Relaxed structures: Sc3PdO

Films of Sc3PdO with (100) faces were cut to different thicknesses. Each has the bulk's composition, and bare surfaces. Indices refer to the conventional cell of the ordered crystal (I4/mcm). The in-plane lattice was held at the bulk's, and all atoms relaxed.

Sc3PdO (I4/mcm), relaxed in PBEsol:
{"group": "I4/mcm", "cell": {"a": 6.028, "c": 8.769}, "sites": [["O", "4c", 0, 0, 0], ["Pd", "4b", 0, 0.5, 0.25], ["Sc", "4a", 0, 0, 0.25], ["Sc", "8h", 0.1912, 0.3088, 0.5]]}

The (100) surface of Sc3PdO (I4/mcm), 6.0 Å film, relaxed in r2SCAN:
20
Lattice="6.0896 0 0 0 8.8292 0 0 0 18.3193" pbc="T T F"
Sc 5.147 0 6.617
Sc 0.942 4.415 6.617
O 3.298 0 7.659
Sc 3.045 2.207 7.733
O 2.792 4.415 7.659
Sc 3.045 6.622 7.733
Pd 0 2.207 7.845
Pd 0 6.622 7.845
Sc 1.352 0 8.739
Sc 4.737 4.415 8.739
Sc 4.397 0 9.58
Sc 1.692 4.415 9.58
Pd 3.045 2.207 10.475
Pd 3.045 6.622 10.475
Sc 0 2.207 10.587
Sc 0 6.622 10.587
O 0.253 0 10.661
O 5.837 4.415 10.661
Sc 2.102 0 11.703
Sc 3.987 4.415 11.703

The (100) surface of Sc3PdO (I4/mcm), 6.0 Å film, relaxed in PBEsol:
20
Lattice="6.0281 0 0 0 8.769 0 0 0 18.3193" pbc="T T F"
Sc 5.074 0 6.638
Sc 0.954 4.384 6.638
O 3.252 0 7.66
Sc 3.014 2.192 7.739
O 2.776 4.384 7.66
Sc 3.014 6.577 7.739
Pd 0 2.192 7.864
Pd 0 6.577 7.864
Sc 1.346 0 8.739
Sc 4.682 4.384 8.739
Sc 4.36 0 9.58
Sc 1.668 4.384 9.58
Pd 3.014 2.192 10.455
Pd 3.014 6.577 10.455
Sc 0 2.192 10.58
Sc 0 6.577 10.58
O 0.238 0 10.659
O 5.79 4.384 10.659
Sc 2.06 0 11.681
Sc 3.968 4.384 11.681

The (100) surface of Sc3PdO (I4/mcm), 9.0 Å film, relaxed in r2SCAN:
30
Lattice="6.0896 0 0 0 8.8292 0 0 0 21.3333" pbc="T T F"
Sc 5.08 0 6.574
Sc 1.01 4.415 6.574
O 3.212 0 7.649
O 2.877 4.415 7.649
Sc 3.045 2.207 7.72
Sc 3.045 6.622 7.72
Pd 0 2.207 7.767
Pd 0 6.622 7.767
Sc 1.244 0 8.725
Sc 4.846 4.415 8.725
Sc 4.268 0 9.53
Sc 1.822 4.415 9.53
O 0 0 10.667
Sc 0 2.207 10.667
Pd 3.045 2.207 10.667
O 0 4.415 10.667
Sc 0 6.622 10.667
Pd 3.045 6.622 10.667
Sc 1.822 0 11.803
Sc 4.268 4.415 11.803
Sc 4.846 0 12.608
Sc 1.244 4.415 12.608
Pd 0 2.207 13.567
Sc 3.045 2.207 13.613
Pd 0 6.622 13.567
Sc 3.045 6.622 13.613
O 2.877 0 13.684
O 3.212 4.415 13.684
Sc 1.01 0 14.759
Sc 5.08 4.415 14.759

The (100) surface of Sc3PdO (I4/mcm), 9.0 Å film, relaxed in PBEsol:
30
Lattice="6.0281 0 0 0 8.769 0 0 0 21.3333" pbc="T T F"
Sc 5.008 0 6.614
Sc 1.02 4.384 6.614
O 3.169 0 7.664
O 2.859 4.384 7.664
Pd 0 2.192 7.803
Sc 3.014 2.192 7.753
Pd 0 6.577 7.803
Sc 3.014 6.577 7.753
Sc 1.237 0 8.749
Sc 4.791 4.384 8.749
Sc 4.226 0 9.544
Sc 1.802 4.384 9.544
O 0 0 10.667
Sc 0 2.192 10.667
Pd 3.014 2.192 10.667
O 0 4.384 10.667
Sc 0 6.577 10.667
Pd 3.014 6.577 10.667
Sc 1.802 0 11.79
Sc 4.226 4.384 11.79
Sc 4.791 0 12.584
Sc 1.237 4.384 12.584
Pd 0 2.192 13.53
Pd 0 6.577 13.53
Sc 3.014 2.192 13.581
Sc 3.014 6.577 13.581
O 2.859 0 13.669
O 3.169 4.384 13.669
Sc 1.02 0 14.72
Sc 5.008 4.384 14.72

The (100) surface of Sc3PdO (I4/mcm), 12.1 Å film, relaxed in r2SCAN:
40
Lattice="6.0896 0 0 0 8.8292 0 0 0 24.3474" pbc="T T F"
Sc 5.114 0 6.563
Sc 0.976 4.415 6.563
O 3.236 0 7.62
O 2.853 4.415 7.62
Sc 3.045 2.207 7.689
Sc 3.045 6.622 7.689
Pd 0 2.207 7.777
Pd 0 6.622 7.777
Sc 1.276 0 8.73
Sc 4.813 4.415 8.73
Sc 4.311 0 9.501
Sc 1.779 4.415 9.501
Pd 3.045 2.207 10.566
Pd 3.045 6.622 10.566
O 0.07 0 10.664
Sc 0 2.207 10.662
O 6.019 4.415 10.664
Sc 0 6.622 10.662
Sc 1.942 0 11.782
Sc 4.148 4.415 11.782
Sc 4.987 0 12.566
Sc 1.103 4.415 12.566
O 3.115 0 13.683
Sc 3.045 2.207 13.685
O 2.974 4.415 13.683
Sc 3.045 6.622 13.685
Pd 0 2.207 13.782
Pd 0 6.622 13.782
Sc 1.266 0 14.846
Sc 4.824 4.415 14.846
Sc 4.321 0 15.617
Sc 1.769 4.415 15.617
Pd 3.045 2.207 16.57
Pd 3.045 6.622 16.57
O 0.192 0 16.727
Sc 0 2.207 16.658
O 5.898 4.415 16.727
Sc 0 6.622 16.658
Sc 2.069 0 17.784
Sc 4.021 4.415 17.784

The (100) surface of Sc3PdO (I4/mcm), 12.1 Å film, relaxed in PBEsol:
40
Lattice="6.0281 0 0 0 8.769 0 0 0 24.3474" pbc="T T F"
Sc 5.042 0 6.616
Sc 0.986 4.384 6.616
O 3.192 0 7.655
Sc 3.014 2.192 7.736
O 2.836 4.384 7.655
Sc 3.014 6.577 7.736
Pd 0 2.192 7.823
Pd 0 6.577 7.823
Sc 1.268 0 8.769
Sc 4.76 4.384 8.769
Sc 4.271 0 9.529
Sc 1.757 4.384 9.529
Pd 3.014 2.192 10.581
Pd 3.014 6.577 10.581
O 0.07 0 10.678
Sc 0 2.192 10.681
O 5.958 4.384 10.678
Sc 0 6.577 10.681
Sc 1.918 0 11.788
Sc 4.11 4.384 11.788
Sc 4.933 0 12.559
Sc 1.096 4.384 12.559
O 3.084 0 13.67
Sc 3.014 2.192 13.666
O 2.944 4.384 13.67
Sc 3.014 6.577 13.666
Pd 0 2.192 13.767
Pd 0 6.577 13.767
Sc 1.257 0 14.819
Sc 4.771 4.384 14.819
Sc 4.282 0 15.578
Sc 1.746 4.384 15.578
Pd 3.014 2.192 16.524
Pd 3.014 6.577 16.524
Sc 0 2.192 16.612
Sc 0 6.577 16.612
O 0.178 0 16.693
O 5.85 4.384 16.693
Sc 2.028 0 17.732
Sc 4 4.384 17.732
